Relaxed surfaces of YNiSi2 (Cmcm)

Miller indices refer to the conventional cell with roughly a = 4.0 Å, b = 16.5 Å, c = 4.0 Å. A slab's termination, or an adsorbate's site, needn't be the most stable one. Unless it was free, the lattice is the bulk crystal's, which may come from another functional.

A (131) slab (10 Ni, 20 Si and 10 Y atoms), relaxed in r2SCAN:
40
Lattice="5.6186 0 0 1.3734 9.2007 0 0 0 26.7093" pbc="T T F"
Ni 4.907 4.197 7.966
Si 6.366 8.097 8.038
Y 2.063 5.4 8.29
Si 0.884 2.629 8.375
Si 3.331 2.637 8.376
Si 4.876 6.365 8.534
Y 3.481 9.086 8.524
Ni 4.911 0.999 8.895
Ni 2.115 3.124 10.301
Si 3.53 6.91 10.524
Y 4.927 4.151 10.682
Si 0.676 1.417 10.753
Si 3.578 1.426 10.762
Y 6.314 7.882 11.054
Si 2.134 5.121 11.244
Ni 3.524 8.964 11.484
Ni 4.965 1.731 12.604
Si 6.345 5.647 13.07
Y 2.155 2.805 13.179
Si 0.817 0.091 13.351
Si 3.512 0.104 13.358
Y 3.547 6.59 13.53
Si 4.975 3.748 13.64
Ni 6.355 7.665 14.105
Ni 2.178 0.431 15.225
Si 3.568 4.275 15.465
Y 5.006 1.513 15.655
Si 2.124 7.969 15.947
Y 6.393 5.244 16.027
Si 5.026 7.978 15.956
Si 2.172 2.486 16.185
Ni 3.586 6.271 16.408
Ni 6.409 8.396 17.815
Y 2.221 0.31 18.185
Si 0.826 3.031 18.175
Si 2.371 6.759 18.333
Si 4.818 6.767 18.335
Y 3.639 3.995 18.419
Si 4.955 1.298 18.671
Ni 0.795 5.198 18.743

A (001) slab (6 Ni, 12 Si and 6 Y atoms), relaxed in r2SCAN:
24
Lattice="3.9876 0 0 1.9938 8.1791 0 0 0 25.1954" pbc="T T F"
Si 1.994 0.578 7.619
Si 3.988 4.101 7.593
Ni 1.994 2.919 7.659
Y 1.994 6.393 7.683
Y 3.988 1.727 9.564
Si 1.994 4.086 9.588
Ni 3.988 5.271 9.638
Si 3.988 7.531 9.617
Si 1.994 0.657 11.613
Ni 1.994 2.909 11.568
Si 3.988 4.1 11.623
Y 1.994 6.412 11.613
Y 3.988 1.767 13.582
Si 1.994 4.079 13.573
Ni 3.988 5.27 13.627
Si 3.988 7.522 13.582
Si 1.994 0.648 15.579
Ni 1.994 2.908 15.557
Si 3.988 4.093 15.607
Y 1.994 6.452 15.632
Y 3.988 1.786 17.513
Ni 3.988 5.26 17.536
Si 1.994 4.078 17.603
Si 3.988 7.601 17.577

A (110) slab (6 Ni, 12 Si and 6 Y atoms), relaxed in r2SCAN:
24
Lattice="3.9582 0 0 0 8.4186 0 0 0 26.1002" pbc="T T F"
Y 0.99 6.554 7.846
Si 2.969 4.429 8.143
Ni 0.99 3.383 8.498
Si 0.99 1.123 8.742
Si 2.969 8.279 9.29
Ni 2.969 6.09 9.888
Si 0.99 4.907 10.18
Y 2.969 2.626 10.649
Y 0.99 7.688 11.528
Si 2.969 5.398 12.091
Ni 0.99 4.233 12.358
Si 0.99 2.053 12.876
Si 2.969 0.78 13.224
Ni 2.969 7.019 13.742
Si 0.99 5.854 14.009
Y 2.969 3.563 14.573
Y 0.99 0.208 15.451
Si 2.969 6.345 15.92
Ni 0.99 5.161 16.213
Si 0.99 2.972 16.81
Si 2.969 1.71 17.358
Ni 2.969 7.869 17.602
Si 0.99 6.823 17.957
Y 2.969 4.698 18.254

A (100) slab (12 Ni, 24 Si and 12 Y atoms), relaxed in r2SCAN:
48
Lattice="3.9582 0 0 0 16.3581 0 0 0 25.2691" pbc="T T F"
Si 0.99 7.507 7.512
Si 2.969 8.851 7.512
Si 2.969 4.107 7.593
Si 0.99 12.251 7.593
Y 0.99 1.951 7.716
Ni 0.99 5.229 7.696
Ni 2.969 11.13 7.696
Y 2.969 14.407 7.716
Si 2.969 0.656 9.54
Si 0.99 15.702 9.54
Y 2.969 6.451 9.61
Y 0.99 9.908 9.61
Ni 2.969 2.909 9.668
Si 0.99 4.102 9.661
Si 2.969 12.256 9.661
Ni 0.99 13.45 9.668
Y 0.99 1.716 11.611
Ni 0.99 5.282 11.623
Si 0.99 7.52 11.639
Si 2.969 8.838 11.639
Ni 2.969 11.077 11.623
Y 2.969 14.643 11.611
Si 2.969 4.084 11.664
Si 0.99 12.274 11.664
Si 2.969 0.659 13.631
Ni 2.969 2.897 13.646
Si 0.99 4.095 13.605
Si 2.969 12.263 13.605
Ni 0.99 13.461 13.646
Si 0.99 15.699 13.631
Y 2.969 6.463 13.658
Y 0.99 9.895 13.658
Si 2.969 4.077 15.608
Ni 0.99 5.27 15.601
Ni 2.969 11.088 15.601
Si 0.99 12.281 15.608
Y 0.99 1.729 15.659
Si 0.99 7.523 15.729
Si 2.969 8.835 15.729
Y 2.969 14.63 15.659
Ni 2.969 2.951 17.573
Y 2.969 6.228 17.553
Y 0.99 10.13 17.553
Ni 0.99 13.408 17.573
Si 0.99 4.072 17.676
Si 2.969 12.286 17.676
Si 2.969 0.672 17.757
Si 0.99 15.686 17.757

A (111) slab (16 Ni, 32 Si and 16 Y atoms), relaxed in r2SCAN:
64
Lattice="8.4186 0 0 1.8888 11.0773 0 0 0 26.3761" pbc="T T F"
Si 4.855 7.174 7.871
Si 5.273 9.612 7.871
Si 0.129 0.66 8.456
Si 1.086 6.117 8.505
Y 1.74 3.242 8.73
Y 2.557 8.835 8.695
Ni 2.308 0.267 8.814
Ni 3.281 5.897 8.834
Ni 5.101 2.677 9.416
Y 6.714 5.311 9.379
Ni 6.228 8.212 9.369
Y 7.664 10.816 9.391
Si 7.303 2.362 9.452
Si 8.359 7.814 9.617
Si 3.474 1.453 10.363
Si 3.963 4.35 10.36
Si 4.473 7.094 10.41
Si 4.926 9.813 10.404
Si 8.571 3.484 11.201
Si 9.553 9.029 11.276
Y 0.754 0.553 11.413
Y 1.723 6.088 11.453
Ni 2.347 3.112 11.571
Ni 3.318 8.667 11.609
Ni 5.104 5.515 11.984
Ni 6.055 11.028 11.995
Y 5.762 2.544 12.163
Y 6.747 8.076 12.221
Si 7.298 5.132 12.36
Si 8.247 10.675 12.367
Si 3.02 1.57 13.159
Si 3.491 4.313 13.159
Si 3.983 7.121 13.217
Si 4.455 9.863 13.217
Si 7.646 0.758 14.009
Si 8.595 6.301 14.017
Y 0.727 3.358 14.155
Y 1.712 8.89 14.213
Ni 1.419 0.406 14.382
Ni 2.371 5.919 14.392
Ni 4.156 2.767 14.767
Ni 5.127 8.321 14.805
Y 5.751 5.345 14.924
Y 6.72 10.881 14.963
Si 6.34 2.405 15.1
Si 7.322 7.949 15.175
Si 2.548 1.621 15.972
Si 3.001 4.34 15.967
Si 3.511 7.083 16.016
Si 4 9.98 16.013
Si 7.534 3.62 16.759
Si 8.589 9.072 16.924
Y 8.228 0.618 16.985
Ni 1.246 3.221 17.007
Y 9.178 6.122 16.997
Ni 2.373 8.757 16.96
Ni 4.193 5.536 17.542
Ni 3.277 0.089 17.562
Y 5.734 8.192 17.646
Y 4.917 2.599 17.681
Si 6.389 5.316 17.871
Si 7.345 10.773 17.92
Si 2.201 1.821 18.505
Si 2.619 4.259 18.505
